Relaxed structures from a DFT study of Cu on Ga's site at the As core of the 30° Shockley partial in GaAs (F-43m)

They can include metastable forms and reference structures, such as a clean host or a free molecule. Learned potentials proposed many of the starting structures, and made any amorphous part.

The defect in the dipole's cell (As288CuGa287), relaxed in r2SCAN:
576
Lattice="21.4436 -19.6645 0.9696 20.3312 19.6645 -0.8532 0 0 16.0337" pbc="T T T"
As 12.497 9.414 -0.361
Ga 28.717 10.218 -0.284
As 17.192 6.131 -0.184
As 24.147 6.116 -0.15
Ga 19.513 6.937 -0.15
Ga 26.453 6.929 -0.203
As 19.489 9.391 -0.161
As 26.422 9.378 -0.205
Ga 14.833 10.218 -0.232
Ga 21.806 10.202 -0.154
As 14.861 12.679 -0.204
As 21.907 2.847 -0.072
Ga 17.251 3.678 -0.12
Ga 24.213 3.664 -0.097
As 21.808 12.658 -0.115
Ga 17.194 13.489 -0.129
Ga 24.118 13.476 -0.144
As 24.154 15.929 -0.06
Ga 15.191 0.41 0.048
Ga 22.018 0.395 0.043
As 17.264 15.944 -0.042
Ga 19.596 16.778 -0.014
As 12.944 -0.454 0.132
Ga 12.897 -2.913 0.236
Ga 26.859 -2.859 0.235
As 10.637 -3.864 0.419
As 31.647 -3.583 0.395
Ga 10.703 -6.259 0.451
Ga 31.626 -6.065 0.495
As 8.382 -7.02 0.597
Ga 6.133 -2.918 0.702
Ga 34.006 -2.806 0.863
As 6.163 -0.434 0.852
Ga 3.928 0.437 0.97
As 41.232 -0.423 1.104
Ga 38.942 0.412 1.164
As 4.23 2.883 1.207
As 34.168 -0.366 1.282
Ga 6.591 3.69 1.27
As 6.641 6.149 1.371
Ga 34.489 3.747 1.503
As 34.525 6.189 1.532
Ga 8.986 6.936 1.557
Ga 11.331 10.259 1.617
As 11.425 2.812 1.678
As 32.19 2.993 1.676
As 13.689 6.134 1.72
Ga 29.906 6.991 1.673
As 29.887 9.429 1.696
As 9.575 -0.603 1.768
Ga 13.736 3.676 1.794
As 27.619 6.129 1.793
Ga 16.016 6.946 1.805
As 16.002 9.403 1.786
As 22.961 9.385 1.847
Ga 18.328 10.212 1.841
Ga 25.271 10.2 1.807
As 25.267 12.652 1.842
As 18.425 2.853 1.908
As 25.378 2.852 1.911
Ga 20.738 3.666 1.92
Ga 27.677 3.674 1.852
As 20.676 6.119 1.863
Ga 22.989 6.931 1.855
As 18.344 12.669 1.879
Ga 20.664 13.486 1.899
As 23.213 -0.422 2.046
As 30.043 -0.409 1.954
Ga 25.516 0.399 2.008
As 20.72 15.942 1.985
Ga 23.039 16.775 1.968
As 16.263 -0.415 2.106
Ga 11.755 0.394 2.077
Ga 18.564 0.404 2.064
As 18.734 -16.789 2.208
Ga 21.047 -15.959 2.175
As 21.109 -13.503 2.25
As 21.033 -3.687 2.18
Ga 16.371 -2.867 2.189
Ga 23.349 -2.873 2.187
Ga 16.497 -12.668 2.308
Ga 23.43 -12.685 2.26
As 16.498 -10.219 2.328
As 23.451 -10.228 2.287
Ga 18.807 -9.406 2.285
Ga 25.776 -9.414 2.331
As 18.783 -6.953 2.264
As 25.767 -6.956 2.303
Ga 14.139 -6.154 2.336
Ga 21.095 -6.14 2.251
As 14.062 -3.705 2.267
As 28.052 -3.678 2.283
Ga 30.375 -2.821 2.321
Ga 28.094 -6.134 2.377
Ga 9.554 -2.991 2.402
Ga 32.173 0.652 2.378
As 30.451 -10.252 2.484
Ga 11.866 -9.433 2.455
As 11.844 -6.988 2.479
As 32.797 -6.93 2.536
Ga 7.239 -6.191 2.614
As 7.247 -3.747 2.689
Ga 35.14 -6.148 2.759
As 35.199 -3.691 2.846
Ga 7.503 0.41 2.75
Ga 37.556 -2.888 2.941
As 2.846 -0.425 2.979
Ga 0.562 0.419 3.04
As 37.797 -0.436 3.151
Ga 35.513 0.367 3.248
As 7.795 2.829 3.265
As 35.618 2.856 3.459
Ga 10.17 3.588 3.604
As 10.165 6.075 3.593
Ga 33.376 6.99 3.555
As 12.496 9.409 3.649
Ga 31.084 3.844 3.691
As 31.049 6.258 3.681
Ga 12.493 6.934 3.698
Ga 28.736 10.224 3.72
As 14.922 2.854 3.842
As 28.84 2.858 3.844
As 17.188 6.125 3.826
Ga 26.463 6.944 3.802
As 19.49 9.392 3.847
As 26.431 9.396 3.801
Ga 14.828 10.221 3.778
As 14.851 12.684 3.809
As 21.912 2.85 3.934
Ga 17.247 3.67 3.893
Ga 24.216 3.667 3.91
As 24.157 6.121 3.856
Ga 19.509 6.936 3.86
Ga 21.808 10.207 3.854
As 21.82 12.664 3.89
Ga 17.184 13.488 3.886
Ga 24.135 13.485 3.863
As 24.185 15.945 3.945
Ga 22.054 0.399 4.04
Ga 28.913 0.378 3.979
As 17.244 15.944 3.981
Ga 19.573 16.776 4.002
As 19.757 -0.419 4.06
As 26.625 -0.423 4.057
Ga 15.05 0.409 4.087
As 22.19 -16.783 4.174
Ga 17.58 -15.964 4.229
Ga 24.52 -15.954 4.184
As 17.553 -3.689 4.194
As 24.527 -3.692 4.215
Ga 19.862 -2.87 4.17
As 12.732 -0.434 4.196
As 17.64 -13.505 4.296
As 24.588 -13.497 4.269
Ga 19.95 -12.684 4.261
Ga 26.92 -12.683 4.333
As 19.964 -10.227 4.287
Ga 15.344 -9.411 4.342
Ga 22.281 -9.412 4.286
As 15.316 -6.963 4.326
As 22.263 -6.956 4.265
Ga 17.62 -6.14 4.267
Ga 24.584 -6.146 4.292
Ga 12.926 -2.884 4.282
Ga 26.847 -2.867 4.251
As 13.044 -10.239 4.427
As 26.952 -10.22 4.351
As 29.3 -6.929 4.408
As 31.665 -3.581 4.401
Ga 29.287 -9.403 4.46
Ga 10.668 -6.139 4.48
Ga 31.632 -6.063 4.501
As 10.627 -3.665 4.492
As 8.382 -6.994 4.606
Ga 6.171 -2.9 4.735
As 6.419 -0.436 4.825
Ga 34.048 -2.844 4.857
Ga 4.099 0.415 4.945
Ga 32.258 0.647 4.862
As 41.163 -0.424 5.135
Ga 38.874 0.415 5.208
As 4.253 2.874 5.205
As 34.384 -0.431 5.278
Ga 6.601 3.679 5.263
As 6.649 6.142 5.367
Ga 34.511 3.752 5.483
As 34.533 6.192 5.54
As 32.228 2.972 5.64
Ga 8.99 6.933 5.558
Ga 11.33 10.259 5.625
As 11.383 2.786 5.711
As 13.676 6.115 5.733
Ga 29.901 7.004 5.711
As 29.888 9.439 5.716
Ga 13.72 3.65 5.813
Ga 27.668 3.68 5.83
As 27.615 6.136 5.801
Ga 16.008 6.935 5.814
As 15.999 9.395 5.791
Ga 18.326 10.206 5.848
Ga 25.271 10.195 5.818
As 30.243 -0.352 5.949
As 18.435 2.856 5.915
As 25.372 2.852 5.92
Ga 20.745 3.669 5.927
As 20.68 6.121 5.869
Ga 22.992 6.932 5.86
As 22.961 9.384 5.854
As 25.261 12.645 5.855
As 18.347 12.663 5.883
Ga 20.668 13.484 5.902
Ga 18.588 0.407 6.04
Ga 25.478 0.399 6.047
As 20.729 15.941 5.986
Ga 23.044 16.782 5.964
As 16.299 -0.42 6.058
As 23.186 -0.425 6.073
As 18.719 -16.786 6.221
Ga 21.035 -15.956 6.187
As 21.027 -3.687 6.193
Ga 16.404 -2.872 6.196
Ga 23.342 -2.875 6.197
As 21.103 -13.5 6.261
Ga 16.503 -12.666 6.315
Ga 23.424 -12.678 6.271
As 16.5 -10.217 6.341
As 23.45 -10.221 6.296
Ga 18.808 -9.404 6.296
Ga 25.777 -9.406 6.342
As 18.78 -6.951 6.278
As 25.775 -6.947 6.312
Ga 14.156 -6.161 6.335
Ga 21.093 -6.14 6.262
As 14.116 -3.71 6.263
As 28.074 -3.658 6.287
Ga 30.403 -2.784 6.319
Ga 11.627 0.384 6.271
Ga 11.876 -9.449 6.435
As 11.864 -7.011 6.425
Ga 28.104 -6.119 6.383
As 30.453 -10.255 6.489
As 32.793 -6.929 6.547
Ga 7.233 -6.213 6.639
Ga 9.525 -3.007 6.612
As 7.228 -3.773 6.728
Ga 35.135 -6.146 6.779
As 35.185 -3.687 6.884
As 2.881 -0.417 6.925
Ga 37.538 -2.877 6.965
Ga 0.591 0.42 7.001
Ga 7.357 0.433 6.952
As 37.713 -0.418 7.208
As 9.521 -0.617 7.254
Ga 35.416 0.445 7.338
As 7.762 2.855 7.291
As 35.601 2.902 7.481
Ga 10.152 3.604 7.632
As 10.156 6.086 7.604
Ga 33.371 6.992 7.564
Ga 31.085 3.727 7.677
As 31.068 6.179 7.679
Ga 12.489 6.936 7.707
As 12.496 9.411 7.656
Ga 28.724 10.225 7.733
As 14.945 2.853 7.85
As 28.812 2.882 7.841
As 17.195 6.133 7.833
Ga 26.456 6.935 7.814
As 26.427 9.386 7.812
Ga 14.832 10.216 7.785
As 14.861 12.678 7.814
Ga 28.998 0.438 7.913
As 21.91 2.849 7.945
Ga 17.256 3.681 7.897
Ga 24.215 3.667 7.92
As 24.15 6.12 7.867
Ga 19.515 6.94 7.867
As 19.491 9.393 7.855
Ga 21.807 10.205 7.863
As 21.812 12.66 7.9
Ga 17.194 13.488 7.889
Ga 24.123 13.475 7.874
As 26.696 -0.411 8.033
As 17.269 15.944 7.981
As 24.155 15.93 7.957
Ga 19.603 16.778 8.011
As 19.718 -0.416 8.081
Ga 15.208 0.413 8.069
Ga 22.019 0.397 8.062
As 22.197 -16.783 8.174
Ga 17.58 -15.958 8.246
Ga 24.526 -15.956 8.184
As 17.556 -3.685 8.215
As 24.533 -3.685 8.221
Ga 19.859 -2.868 8.186
As 12.964 -0.455 8.161
As 17.638 -13.501 8.309
As 24.59 -13.5 8.27
Ga 19.949 -12.682 8.274
Ga 26.925 -12.694 8.335
As 19.966 -10.225 8.297
Ga 22.283 -9.409 8.297
As 15.308 -6.96 8.343
As 22.267 -6.953 8.274
Ga 17.613 -6.139 8.281
Ga 24.588 -6.14 8.299
Ga 12.989 -2.919 8.285
Ga 26.856 -2.859 8.251
As 13.027 -10.226 8.441
As 26.953 -10.229 8.357
Ga 15.334 -9.411 8.354
As 29.295 -6.933 8.417
As 31.646 -3.583 8.412
Ga 29.285 -9.407 8.466
Ga 10.736 -6.31 8.477
Ga 31.626 -6.065 8.512
As 10.765 -3.903 8.463
As 8.395 -7.008 8.618
Ga 6.121 -2.9 8.755
Ga 34.005 -2.806 8.88
As 6.154 -0.427 8.887
Ga 3.916 0.44 8.995
As 41.233 -0.424 9.126
Ga 38.941 0.412 9.184
As 4.226 2.885 9.224
As 34.167 -0.365 9.299
Ga 6.59 3.685 9.289
As 6.64 6.145 9.387
Ga 34.489 3.748 9.522
As 34.525 6.19 9.553
Ga 8.985 6.936 9.572
Ga 11.331 10.258 9.634
As 11.425 2.809 9.698
As 32.19 2.993 9.694
As 13.689 6.133 9.737
Ga 29.907 6.997 9.69
As 29.89 9.435 9.714
As 9.591 -0.644 9.781
Ga 13.738 3.675 9.813
As 27.621 6.132 9.809
Ga 16.017 6.946 9.822
As 16.003 9.403 9.803
Ga 25.273 10.201 9.826
As 18.429 2.856 9.926
As 25.379 2.853 9.928
Ga 20.741 3.669 9.937
Ga 27.677 3.676 9.868
As 20.678 6.121 9.879
Ga 22.991 6.933 9.872
As 22.963 9.386 9.862
Ga 18.329 10.213 9.857
As 18.348 12.67 9.896
As 25.27 12.651 9.859
Ga 20.67 13.487 9.916
As 30.042 -0.408 9.972
Ga 25.515 0.4 10.026
As 20.742 15.943 10.012
Ga 23.069 16.774 9.998
As 16.267 -0.413 10.131
As 23.214 -0.422 10.064
Ga 11.764 0.393 10.105
Ga 18.565 0.407 10.085
As 18.733 -16.789 10.226
Ga 21.046 -15.958 10.194
As 21.034 -3.686 10.202
Ga 16.401 -2.866 10.22
Ga 23.348 -2.872 10.205
As 21.108 -13.503 10.268
Ga 16.496 -12.667 10.327
Ga 23.429 -12.685 10.279
As 16.498 -10.218 10.348
As 23.449 -10.228 10.304
Ga 18.806 -9.404 10.303
Ga 25.775 -9.414 10.348
As 18.782 -6.952 10.285
As 25.766 -6.956 10.32
Ga 21.095 -6.139 10.269
As 14.114 -3.701 10.306
As 28.05 -3.678 10.299
Ga 30.373 -2.82 10.337
Ga 14.146 -6.153 10.356
Ga 28.092 -6.134 10.393
Ga 9.613 -3.041 10.424
Ga 32.172 0.653 10.394
As 30.451 -10.252 10.499
Ga 11.875 -9.438 10.476
As 11.858 -7.002 10.506
As 32.797 -6.93 10.552
Ga 7.244 -6.2 10.645
As 7.285 -3.757 10.701
Ga 35.14 -6.148 10.776
Ga 7.513 0.401 10.78
As 35.198 -3.691 10.863
Ga 37.555 -2.889 10.959
As 2.849 -0.426 11.006
Ga 0.562 0.418 11.063
As 37.794 -0.436 11.169
Ga 35.51 0.368 11.265
As 7.805 2.825 11.279
As 35.618 2.856 11.477
Ga 10.176 3.597 11.627
As 10.165 6.082 11.607
Ga 33.376 6.995 11.577
Ga 31.083 3.846 11.708
As 31.048 6.26 11.698
Ga 12.494 6.936 11.715
As 12.497 9.411 11.665
Ga 28.735 10.236 11.738
As 17.188 6.125 11.842
Ga 26.463 6.946 11.819
As 26.433 9.396 11.818
Ga 14.83 10.223 11.794
As 14.852 12.685 11.825
As 14.921 2.854 11.86
As 28.84 2.859 11.86
Ga 17.245 3.669 11.909
Ga 24.216 3.668 11.926
As 24.157 6.121 11.873
Ga 19.51 6.936 11.876
As 19.492 9.393 11.863
Ga 21.811 10.208 11.871
As 21.826 12.666 11.908
Ga 17.186 13.489 11.902
Ga 24.143 13.488 11.883
Ga 28.912 0.379 11.996
As 21.913 2.851 11.951
As 17.247 15.945 11.997
As 24.247 15.945 11.977
Ga 19.578 16.774 12.019
As 19.758 -0.419 12.079
As 26.625 -0.423 12.073
Ga 15.029 0.405 12.103
Ga 22.053 0.4 12.058
As 22.192 -16.784 12.192
Ga 17.58 -15.963 12.247
Ga 24.522 -15.955 12.205
As 17.562 -3.688 12.227
As 24.526 -3.692 12.233
Ga 19.865 -2.871 12.197
As 12.707 -0.432 12.234
As 17.639 -13.504 12.314
As 24.588 -13.499 12.287
Ga 19.95 -12.683 12.28
As 19.963 -10.226 12.306
Ga 22.28 -9.411 12.304
As 22.262 -6.956 12.283
Ga 17.618 -6.14 12.289
Ga 24.583 -6.146 12.309
Ga 12.884 -2.893 12.274
Ga 26.846 -2.867 12.268
Ga 26.921 -12.685 12.35
As 26.952 -10.222 12.367
Ga 15.342 -9.406 12.363
As 15.315 -6.959 12.351
As 29.299 -6.93 12.424
As 31.662 -3.581 12.416
As 13.043 -10.236 12.453
Ga 29.287 -9.403 12.476
Ga 10.668 -6.083 12.48
Ga 31.631 -6.064 12.517
As 8.39 -6.987 12.635
As 10.595 -3.635 12.557
Ga 6.276 -2.915 12.793
Ga 34.045 -2.844 12.873
As 6.446 -0.443 12.858
Ga 32.257 0.648 12.878
Ga 4.119 0.407 12.969
As 41.16 -0.425 13.153
Ga 38.872 0.415 13.225
As 4.261 2.869 13.222
As 34.382 -0.431 13.295
Ga 6.609 3.674 13.282
As 6.653 6.139 13.383
Ga 34.51 3.754 13.501
As 34.533 6.193 13.56
Ga 8.992 6.936 13.574
Ga 11.331 10.261 13.641
As 11.385 2.802 13.722
As 32.228 2.973 13.656
As 13.679 6.122 13.749
Ga 29.901 7.006 13.727
As 29.885 9.441 13.732
Ga 13.716 3.658 13.826
Ga 27.668 3.681 13.846
As 27.615 6.135 13.818
Ga 16.009 6.939 13.83
As 16.001 9.398 13.808
Ga 25.267 10.188 13.835
As 18.43 2.854 13.931
As 25.372 2.852 13.937
Ga 20.742 3.665 13.943
As 20.677 6.118 13.886
Ga 22.989 6.928 13.876
As 22.957 9.379 13.871
Ga 18.328 10.208 13.864
As 25.253 12.633 13.876
As 18.35 12.665 13.9
Ga 20.671 13.486 13.918
As 30.242 -0.352 13.965
As 20.738 15.942 13.999
Ga 23.062 16.777 13.977
As 16.285 -0.421 14.073
As 23.187 -0.425 14.09
Ga 18.579 0.404 14.055
Ga 25.479 0.399 14.063
As 18.72 -16.786 14.238
Ga 21.037 -15.957 14.205
As 21.03 -3.688 14.216
Ga 16.377 -2.873 14.214
Ga 23.344 -2.875 14.218
As 21.104 -13.501 14.277
Ga 16.502 -12.664 14.333
Ga 23.425 -12.678 14.288
As 23.451 -10.221 14.312
Ga 18.807 -9.404 14.315
As 18.78 -6.951 14.298
As 25.775 -6.947 14.328
Ga 21.092 -6.141 14.281
As 14.078 -3.702 14.275
As 28.075 -3.658 14.304
Ga 30.402 -2.784 14.336
Ga 11.548 0.394 14.307
As 16.499 -10.215 14.36
Ga 25.778 -9.406 14.359
As 11.841 -6.987 14.44
Ga 14.136 -6.151 14.353
Ga 28.105 -6.12 14.4
As 30.453 -10.253 14.505
Ga 11.867 -9.424 14.454
As 32.793 -6.928 14.563
Cu 9.557 -2.97 14.564
Ga 7.214 -6.189 14.656
Ga 35.135 -6.145 14.795
As 7.358 -3.782 14.797
As 35.182 -3.687 14.898
As 2.884 -0.42 14.939
Ga 37.535 -2.877 14.979
Ga 0.595 0.419 15.015
Ga 7.422 0.43 14.977
As 37.711 -0.418 15.224
As 9.533 -0.716 15.264
As 7.768 2.859 15.312
Ga 35.415 0.444 15.354
As 35.602 2.901 15.497
Ga 10.152 3.615 15.642
As 10.158 6.094 15.622
Ga 33.368 6.998 15.581
Ga 31.085 3.727 15.693
As 31.067 6.178 15.695
Ga 12.491 6.941 15.724
Ga 28.999 0.438 15.93
As 14.938 2.852 15.864
As 28.812 2.882 15.858
As 26.697 -0.411 16.049
As 19.714 -0.418 16.094
As 22.2 -16.784 16.19
Ga 24.532 -15.959 16.2
As 17.54 -3.685 16.23
As 24.537 -3.685 16.239
Ga 19.85 -2.869 16.203
Ga 17.581 -15.958 16.262
As 17.639 -13.501 16.325
As 24.593 -13.502 16.285
Ga 19.95 -12.682 16.29
As 19.967 -10.226 16.314
Ga 22.284 -9.409 16.313
As 22.269 -6.954 16.291
Ga 17.606 -6.139 16.298
Ga 24.59 -6.14 16.316
Ga 26.928 -12.695 16.351
As 26.954 -10.229 16.373
Ga 15.33 -9.407 16.371
As 15.299 -6.956 16.356
As 29.296 -6.933 16.434
As 13.021 -10.217 16.456
Ga 29.287 -9.407 16.483
